Relaxed surfaces of SeLiAsCa2 (P63/mmc)

Miller indices refer to the conventional cell with roughly a = 4.3 Å, c = 14.3 Å. A slab's termination, or an adsorbate's site, needn't be the most stable one. Unless it was free, the lattice is the bulk crystal's, which may come from another functional.

A (10-12) slab (8 As, 16 Ca, 8 Li and 8 Se atoms), relaxed in r2SCAN+rVV10 with the first 16 atoms held:
40
Lattice="4.2801 0 0 0 16.0856 0 0 0 28.1783" pbc="T T F"
As 0 7.224 11.896
Ca 2.14 4.954 12.11
Se 0 2.918 12.444
Se 2.14 10.961 12.444
Ca 2.14 0.882 12.779
As 0 14.697 12.993
Ca 2.14 8.355 13.876
Li 0 6.085 14.089
Li 2.14 14.128 14.089
Ca 0 11.858 14.303
As 2.14 5.516 15.186
Ca 0 3.246 15.399
Se 2.14 1.209 15.734
Se 0 9.252 15.734
Ca 0 15.259 16.069
As 2.14 12.989 16.282
Li 0 10.1 7.676
Ca 0 15.125 8.13
As 2.14 8.911 8.596
Ca 0 6.832 8.803
Se 2.14 4.656 9.135
Se 0 12.618 9.106
As 2.14 0.394 9.509
Ca 0 2.773 9.514
Ca 0 10.027 10.578
Li 2.14 7.771 10.779
Ca 2.14 13.447 10.946
Li 0 15.984 10.884
Ca 0 6.766 17.233
Li 2.14 4.229 17.295
Li 0 12.442 17.399
Ca 2.14 10.186 17.6
Ca 2.14 1.354 18.665
As 0 3.733 18.67
Se 0 15.557 19.043
Se 2.14 7.595 19.072
Ca 2.14 13.381 19.376
As 0 11.302 19.582
Ca 2.14 5.087 20.049
Li 2.14 10.113 20.503

A (10-12) slab (8 As, 16 Ca, 8 Li and 8 Se atoms), relaxed in r2SCAN+rVV10 with the first 16 atoms held:
40
Lattice="4.2801 0 0 0 16.0856 0 0 0 28.6052" pbc="T T F"
As 2.14 5.516 12.11
Ca 0 3.246 12.323
Se 2.14 1.209 12.658
Se 0 9.252 12.658
Ca 0 15.259 12.993
As 2.14 12.989 13.206
Ca 0 6.647 14.089
Li 2.14 4.377 14.303
Li 0 12.42 14.303
Ca 2.14 10.15 14.516
As 0 3.807 15.399
Ca 2.14 1.537 15.613
Se 2.14 7.544 15.947
Se 0 15.587 15.947
Ca 2.14 13.551 16.282
As 0 11.281 16.496
Li 2.14 7.282 7.463
Ca 0 9.951 8.059
As 0 7.166 8.674
Li 2.14 13.624 9.16
Ca 2.14 4.689 9.256
Se 0 2.853 9.38
Se 2.14 10.975 9.425
Ca 2.14 0.661 9.83
As 0 14.731 9.882
Ca 2.14 8.333 10.877
Li 0 6.083 10.994
Ca 0 12.149 11.306
Ca 2.14 4.647 17.299
Li 2.14 10.714 17.611
Ca 0 8.463 17.728
As 2.14 2.066 18.723
Ca 0 0.05 18.775
Se 0 5.821 19.18
Se 2.14 13.943 19.226
Ca 0 12.107 19.349
Li 0 3.172 19.446
As 2.14 9.63 19.931
Ca 2.14 6.845 20.547
Li 0 9.515 21.142

A (11-28) slab (16 As, 32 Ca, 16 Li and 16 Se atoms), relaxed in r2SCAN+rVV10:
80
Lattice="7.4134 0 0 0 22.2913 0 0 0 24.8159" pbc="T T F"
Li 7.308 6.7 7.367
Li 0.106 17.846 7.367
Se 7.286 1.228 7.561
As 2.298 6.988 7.605
Se 0.127 12.374 7.561
As 5.116 18.134 7.605
Ca 0.968 3.866 7.751
Ca 6.446 15.012 7.751
Ca 1.427 9.774 7.875
Ca 5.986 20.919 7.875
Li 3.704 5.191 8.546
Li 3.709 16.337 8.546
Ca 5.064 2.284 9.015
As 6.126 5.253 9.002
Ca 2.349 13.429 9.015
As 1.287 16.398 9.002
Se 3.723 10.812 9.079
Se 3.691 21.957 9.079
Ca 4.692 8.044 9.215
Ca 2.722 19.19 9.215
Ca 1.193 0.736 10.145
Ca 6.221 11.882 10.145
As 2.496 3.581 10.239
As 4.917 14.727 10.239
Ca 1.241 6.537 10.337
Se 7.327 9.16 10.313
Ca 6.172 17.683 10.337
Se 0.086 20.305 10.313
Li 7.409 3.814 10.658
Li 0.004 14.96 10.658
Ca 2.403 10.264 11.616
Ca 5.01 21.41 11.616
Li 3.698 1.881 11.675
Li 3.715 13.027 11.675
As 6.18 1.947 11.753
Ca 4.835 4.838 11.783
As 1.234 13.093 11.753
Ca 2.579 15.984 11.783
Se 3.664 7.581 11.877
Se 3.749 18.726 11.877
Se 0.042 5.772 12.939
Se 7.371 16.918 12.939
Ca 6.286 8.515 13.033
Ca 1.128 19.661 13.033
As 2.473 0.26 13.063
Li 7.405 0.326 13.141
As 4.941 11.406 13.063
Li 0.008 11.472 13.141
Ca 1.304 3.089 13.2
Ca 6.11 14.235 13.2
Li 3.711 9.539 14.158
Li 3.703 20.685 14.158
Se 3.793 4.193 14.502
Ca 2.466 6.816 14.478
Se 3.62 15.339 14.502
Ca 4.948 17.961 14.478
As 1.211 9.772 14.577
As 6.203 20.918 14.577
Ca 4.899 1.471 14.67
Ca 2.514 12.617 14.67
Ca 6.428 5.309 15.601
Ca 0.985 16.454 15.601
Se 7.397 2.542 15.736
Se 0.016 13.687 15.736
As 4.994 8.1 15.814
Ca 6.056 11.069 15.801
As 2.419 19.246 15.814
Ca 1.357 22.215 15.801
Li 0.003 8.162 16.27
Li 7.411 19.308 16.27
Ca 2.279 3.579 16.941
Ca 5.134 14.725 16.941
Ca 2.739 9.487 17.065
Ca 4.675 20.633 17.065
As 1.409 6.365 17.211
As 6.004 17.51 17.211
Se 3.58 0.979 17.255
Se 3.834 12.125 17.255
Li 3.812 6.653 17.449
Li 3.601 17.799 17.449

A (11-20) slab (10 As, 20 Ca, 10 Li and 10 Se atoms), relaxed in r2SCAN+rVV10:
50
Lattice="7.4134 0 0 0 14.2754 0 0 0 23.5803" pbc="T T F"
Li 2.433 2.062 6.417
Li 4.998 9.2 6.417
Se 3.624 0.118 7.367
As 0.844 3.561 7.421
Se 3.807 7.256 7.367
As 6.587 10.699 7.421
Ca 6.054 5.434 7.721
Ca 1.377 12.571 7.721
Ca 6.047 1.682 7.76
Ca 1.384 8.819 7.76
Ca 2.476 5.378 9.348
Ca 4.955 12.516 9.348
Ca 2.437 1.692 9.641
As 4.859 3.567 9.627
Se 0.04 7.094 9.626
Ca 4.994 8.83 9.641
As 2.572 10.704 9.627
Se 7.391 14.232 9.626
Li 7.355 3.581 9.692
Li 0.076 10.718 9.692
Ca 6.089 1.632 11.745
Ca 1.342 8.77 11.745
As 1.192 3.554 11.763
Li 3.624 3.697 11.753
Ca 6.162 5.491 11.776
Se 3.716 7.076 11.762
As 6.239 10.691 11.763
Li 3.806 10.834 11.753
Ca 1.269 12.629 11.776
Se 3.715 14.214 11.762
Li 7.353 3.474 13.829
Li 0.078 10.612 13.829
Se 0.03 0.059 13.896
As 4.86 3.549 13.886
Ca 2.405 5.416 13.942
Se 7.401 7.197 13.896
As 2.571 10.687 13.886
Ca 5.025 12.554 13.942
Ca 2.499 1.735 14.109
Ca 4.932 8.873 14.109
Ca 6.05 5.448 15.738
Ca 1.381 12.586 15.738
Ca 6.045 1.7 15.82
Ca 1.386 8.838 15.82
As 0.85 3.574 16.095
As 6.581 10.712 16.095
Se 3.628 7.009 16.164
Se 3.803 14.147 16.164
Li 2.426 5.072 17.136
Li 5.005 12.21 17.136

A (11-21) slab (20 As, 40 Ca, 20 Li and 20 Se atoms), relaxed in r2SCAN+rVV10:
100
Lattice="7.4134 0 0 0 28.8699 0 0 0 25.6021" pbc="T T F"
Li 5.957 15.963 7.263
Li 0.331 11.312 7.401
Li 2.53 5.061 7.747
As 2.602 10.676 7.753
Se 7.187 13.949 8.04
Ca 1.862 26.984 8.019
Se 4.017 28.632 7.958
Li 1.365 23.062 8.154
Li 4.481 9.111 8.278
Ca 4.781 12.239 8.415
Ca 6.187 1.514 8.486
As 4.457 17.428 8.464
As 0.979 3.409 8.571
Ca 2.206 15.512 8.559
Se 0.049 21.172 8.861
Ca 2.294 19.266 9.014
Se 3.756 6.743 9.093
As 2.83 24.678 9.233
Ca 6.187 5.194 9.26
Ca 1.49 8.688 9.473
Ca 5.128 22.762 9.463
As 6.328 10.228 9.744
Ca 5.052 26.687 9.913
Se 0.154 28.264 9.914
Ca 2.6 1.259 10.124
Ca 1.29 12.057 10.16
Se 3.595 13.847 10.45
Ca 6.102 15.377 10.467
Ca 6.049 19.047 10.624
As 4.976 2.977 10.722
Li 3.556 16.978 10.707
As 1.057 17.219 10.659
Li 0.04 2.964 10.779
Ca 2.482 4.837 11.013
Se 3.674 20.855 11.013
Ca 1.177 22.514 11.336
Se 0.058 6.578 11.397
Ca 4.876 8.15 11.514
Li 3.748 24.423 11.536
As 6.226 24.437 11.532
Ca 1.284 26.236 11.786
Li 0.025 9.735 11.895
As 2.486 9.94 12.038
Ca 4.929 11.764 12.13
Se 3.731 27.959 12.146
Ca 6.229 0.666 12.452
Se 7.313 13.505 12.484
Ca 2.337 15.118 12.732
As 1.285 2.578 12.801
Li 3.724 2.578 12.801
As 4.81 17.013 12.801
Li 7.242 17.013 12.801
Ca 2.337 18.907 12.87
Se 7.313 20.52 13.118
Ca 6.229 4.489 13.15
Se 3.731 6.066 13.456
Ca 4.929 22.261 13.472
As 2.486 24.085 13.564
Li 0.025 24.29 13.707
Ca 1.284 7.789 13.816
Li 3.748 9.602 14.066
As 6.226 9.588 14.07
Ca 4.876 25.875 14.088
Se 0.058 27.447 14.206
Ca 1.177 11.511 14.266
Ca 2.482 0.318 14.589
Se 3.674 13.17 14.589
Li 0.04 2.192 14.823
As 4.976 2.178 14.88
As 1.057 16.806 14.943
Li 3.556 17.047 14.895
Ca 6.049 14.978 14.979
Ca 6.102 18.648 15.135
Se 3.595 20.178 15.152
Ca 1.29 21.968 15.442
Ca 2.6 3.896 15.478
Se 0.154 5.761 15.688
Ca 5.052 7.338 15.689
As 6.328 23.797 15.858
Ca 5.128 11.263 16.139
Ca 1.49 25.337 16.129
Ca 6.187 28.831 16.342
As 2.83 9.347 16.369
Se 3.756 27.282 16.509
Ca 2.294 14.759 16.588
Se 0.049 12.853 16.741
As 0.979 1.746 17.031
Ca 2.206 18.513 17.043
Ca 6.187 3.641 17.116
As 4.457 16.597 17.138
Ca 4.781 21.786 17.187
Li 4.481 24.914 17.324
Li 1.365 10.963 17.448
Se 4.017 5.393 17.644
Ca 1.862 7.041 17.583
Se 7.187 20.076 17.562
As 2.602 23.349 17.849
Li 2.53 0.094 17.855
Li 0.331 22.713 18.201
Li 5.957 18.062 18.339
